Relaxed structures: P63/mmc V2GaC(0001) on Fm-3m Al(111)

12 cells of V2GaC(0001) on 13 of Al(111), with [01-10] along [3-41]; the film is strained by +0.5% and +0.5% in the plane and −0.4% along its normal. The learned potential PET-MAD placed the film on the substrate, for up to three pairs of terminations. DFT then relaxed up to 6 Å on each side of the interface, with the rest of the substrate held and the rest of the film rigid, and the same atoms of each slab alone.

The interface (78 Al, 24 C, 24 Ga and 48 V atoms), relaxed in r2SCAN+rVV10:
174
Lattice="-2.8127 9.7434 0 -7.0317 -7.3076 0 0 0 38.4" pbc="T T F"
Al -7.033 -4.069 7.045
Al -4.221 -4.069 7.045
Al -8.44 -1.633 7.045
Al -5.627 -1.633 7.045
Al -2.814 -1.633 7.045
Al -7.033 0.803 7.045
Al -4.221 0.803 7.045
Al -1.408 0.803 7.045
Al -8.44 3.239 7.045
Al -5.627 3.239 7.045
Al -2.814 3.239 7.045
Al -4.221 5.675 7.045
Al -2.814 8.111 7.045
Al -7.03 -5.688 9.364
Al -5.624 -3.252 9.364
Al -7.03 -0.816 9.364
Al -4.217 -0.816 9.364
Al -1.405 -0.816 9.364
Al -8.436 1.62 9.364
Al -5.624 1.62 9.364
Al -2.811 1.62 9.364
Al -7.03 4.056 9.364
Al -4.217 4.056 9.364
Al -1.405 4.056 9.364
Al -5.624 6.492 9.364
Al -2.811 6.492 9.364
Al -5.625 -4.872 11.66
Al -7.032 -2.436 11.66
Al -4.219 -2.436 11.66
Al -8.438 0 11.66
Al -5.625 0 11.66
Al -2.813 0 11.66
Al 0 0 11.66
Al -7.032 2.436 11.66
Al -4.219 2.436 11.66
Al -1.406 2.436 11.66
Al -5.625 4.872 11.66
Al -2.813 4.872 11.66
Al -4.219 7.308 11.66
Al -7.032 -4.06 13.957
Al -4.219 -4.06 13.957
Al -8.438 -1.624 13.957
Al -5.625 -1.624 13.957
Al -2.813 -1.624 13.957
Al -7.032 0.812 13.957
Al -4.219 0.812 13.957
Al -1.406 0.812 13.957
Al -8.438 3.248 13.957
Al -5.625 3.248 13.957
Al -2.813 3.248 13.957
Al -4.219 5.684 13.957
Al -2.813 8.12 13.957
Al -7.06 -5.707 16.239
Al -5.622 -3.229 16.245
Al -7.039 -0.769 16.238
Al -2.841 1.591 16.23
Al -5.64 1.658 16.227
Al -4.182 4.064 16.23
Al -5.585 6.49 16.232
Al -4.246 -0.837 16.259
Al -1.422 -0.83 16.266
Al -8.45 1.645 16.259
Al -7.043 4.109 16.264
Al -1.368 4.059 16.261
Al -2.794 6.5 16.266
Al -4.064 -3.059 18.548
Al -4.197 2.443 18.541
Al -5.42 4.598 18.548
Al -6.235 -4.657 18.554
Al -6.554 -1.97 18.569
Al -2.963 -0.439 18.601
Al -0.276 0.012 18.624
Al -8.29 0.24 18.621
Al -5.495 0.341 18.559
Al -1.728 2.401 18.552
Al -7.346 2.794 18.596
Al -2.363 4.965 18.596
Al -4.084 7.064 18.617
V -5.043 -4.885 20.746
V -7.299 -2.937 20.748
V -4.483 -1.951 20.749
V -3.763 0.832 20.738
V -5.813 2.833 20.732
V -3.042 3.614 20.735
V -1.618 -1.201 20.761
V -6.616 -0.043 20.78
V -0.866 1.574 20.779
V -8.64 1.999 20.761
V -5.133 5.748 20.773
V -2.354 6.482 20.759
C -6.265 -6.1 21.844
C -5.608 -3.259 21.81
C -2.823 -2.404 21.845
C -7.746 -1.273 21.847
C -7.01 1.609 21.85
C -3.509 5.262 21.848
C -4.935 -0.386 21.864
C -2.099 0.405 21.85
C -4.206 2.427 21.876
C -1.404 3.198 21.863
C -6.272 4.463 21.857
C -2.8 8.108 21.86
V -6.763 -4.484 22.944
V -3.972 -3.646 22.943
V -6.094 -1.65 22.945
V -3.277 -0.805 22.95
V -2.566 2.01 22.95
V -7.463 3.236 22.946
V -4.667 4.054 22.947
V -1.873 4.841 22.946
V -0.442 -0.011 22.959
V -8.196 0.384 22.959
V -5.387 1.211 22.951
V -3.977 6.9 22.961
Ga -5.133 -4.884 25.03
Ga -7.251 -2.858 25.031
Ga -4.439 -2.041 25.031
Ga -1.625 -1.225 25.033
Ga -6.545 -0.018 25.033
Ga -3.738 0.803 25.038
Ga -0.915 1.614 25.033
Ga -8.648 2.015 25.033
Ga -5.838 2.833 25.038
Ga -3.031 3.637 25.039
Ga -5.143 5.675 25.032
Ga -2.331 6.476 25.033
V -6.779 -4.479 27.111
V -3.966 -3.666 27.111
V -6.076 -1.637 27.111
V -3.263 -0.825 27.111
V -0.45 -0.013 27.111
V -8.185 0.393 27.111
V -5.372 1.205 27.111
V -2.56 2.017 27.111
V -7.482 3.235 27.111
V -4.669 4.047 27.111
V -1.857 4.859 27.111
V -3.966 6.889 27.111
C -6.31 -6.102 28.206
C -5.607 -3.26 28.206
C -2.794 -2.449 28.206
C -7.717 -1.231 28.206
C -4.904 -0.419 28.206
C -2.091 0.393 28.206
C -7.013 1.611 28.206
C -4.201 2.423 28.206
C -1.388 3.235 28.206
C -6.31 4.453 28.206
C -3.498 5.265 28.206
C -2.794 8.107 28.206
V -5.136 -4.885 29.3
V -7.246 -2.855 29.3
V -4.433 -2.044 29.3
V -1.62 -1.232 29.3
V -6.542 -0.014 29.3
V -3.73 0.798 29.3
V -0.917 1.61 29.3
V -8.652 2.016 29.3
V -5.839 2.828 29.3
V -3.027 3.64 29.3
V -5.136 5.67 29.3
V -2.324 6.482 29.3
Ga -6.771 -4.479 31.378
Ga -3.958 -3.667 31.378
Ga -6.068 -1.637 31.378
Ga -3.255 -0.825 31.378
Ga -0.443 -0.013 31.378
Ga -8.177 0.393 31.378
Ga -5.365 1.205 31.378
Ga -2.552 2.017 31.378
Ga -7.474 3.234 31.378
Ga -4.662 4.046 31.378
Ga -1.849 4.858 31.378
Ga -3.958 6.888 31.378

The strained slab of P63/mmc V2GaC(0001) alone (24 C, 24 Ga and 48 V atoms), relaxed in r2SCAN+rVV10:
96
Lattice="-2.8127 9.7434 0 -7.0317 -7.3076 0 0 0 24" pbc="T T F"
V -5.141 -4.893 6.718
V -7.251 -2.863 6.718
V -4.438 -2.051 6.718
V -1.625 -1.239 6.718
V -6.547 -0.021 6.718
V -3.735 0.791 6.718
V -0.922 1.603 6.718
V -8.657 2.009 6.718
V -5.844 2.821 6.718
V -3.032 3.632 6.718
V -5.141 5.662 6.718
V -2.328 6.474 6.718
C -6.31 -6.112 7.734
C -5.606 -3.27 7.734
C -2.794 -2.458 7.734
C -7.716 -1.24 7.734
C -4.903 -0.428 7.734
C -2.091 0.384 7.734
C -7.013 1.602 7.734
C -4.2 2.414 7.734
C -1.387 3.226 7.734
C -6.31 4.444 7.734
C -3.497 5.256 7.734
C -2.794 8.097 7.734
V -6.776 -4.488 8.857
V -3.964 -3.676 8.857
V -6.073 -1.647 8.857
V -3.26 -0.835 8.857
V -0.448 -0.023 8.857
V -8.183 0.383 8.857
V -5.37 1.195 8.857
V -2.557 2.007 8.857
V -7.479 3.225 8.857
V -4.667 4.037 8.857
V -1.854 4.849 8.857
V -3.964 6.879 8.857
Ga -5.136 -4.894 10.951
Ga -7.245 -2.864 10.951
Ga -4.432 -2.052 10.951
Ga -1.62 -1.24 10.951
Ga -6.542 -0.022 10.951
Ga -3.729 0.79 10.951
Ga -0.916 1.602 10.951
Ga -8.651 2.008 10.951
Ga -5.839 2.82 10.951
Ga -3.026 3.632 10.951
Ga -5.136 5.661 10.951
Ga -2.323 6.473 10.951
V -6.774 -4.488 13.021
V -3.961 -3.676 13.021
V -6.071 -1.646 13.021
V -3.258 -0.834 13.021
V -0.445 -0.022 13.021
V -8.18 0.383 13.021
V -5.368 1.195 13.021
V -2.555 2.007 13.021
V -7.477 3.225 13.021
V -4.664 4.037 13.021
V -1.852 4.849 13.021
V -3.961 6.879 13.021
C -6.305 -6.112 14.116
C -5.602 -3.27 14.116
C -2.79 -2.458 14.116
C -7.712 -1.24 14.116
C -4.899 -0.428 14.116
C -2.086 0.384 14.116
C -7.009 1.601 14.116
C -4.196 2.413 14.116
C -1.383 3.225 14.116
C -6.305 4.443 14.116
C -3.493 5.255 14.116
C -2.79 8.097 14.116
V -5.131 -4.895 15.21
V -7.241 -2.865 15.21
V -4.428 -2.053 15.21
V -1.615 -1.241 15.21
V -6.538 -0.023 15.21
V -3.725 0.788 15.21
V -0.912 1.6 15.21
V -8.647 2.006 15.21
V -5.835 2.818 15.21
V -3.022 3.63 15.21
V -5.131 5.66 15.21
V -2.319 6.472 15.21
Ga -6.766 -4.489 17.288
Ga -3.953 -3.677 17.288
Ga -6.063 -1.647 17.288
Ga -3.25 -0.835 17.288
Ga -0.438 -0.023 17.288
Ga -8.173 0.383 17.288
Ga -5.36 1.195 17.288
Ga -2.547 2.007 17.288
Ga -7.469 3.225 17.288
Ga -4.657 4.037 17.288
Ga -1.844 4.849 17.288
Ga -3.953 6.878 17.288
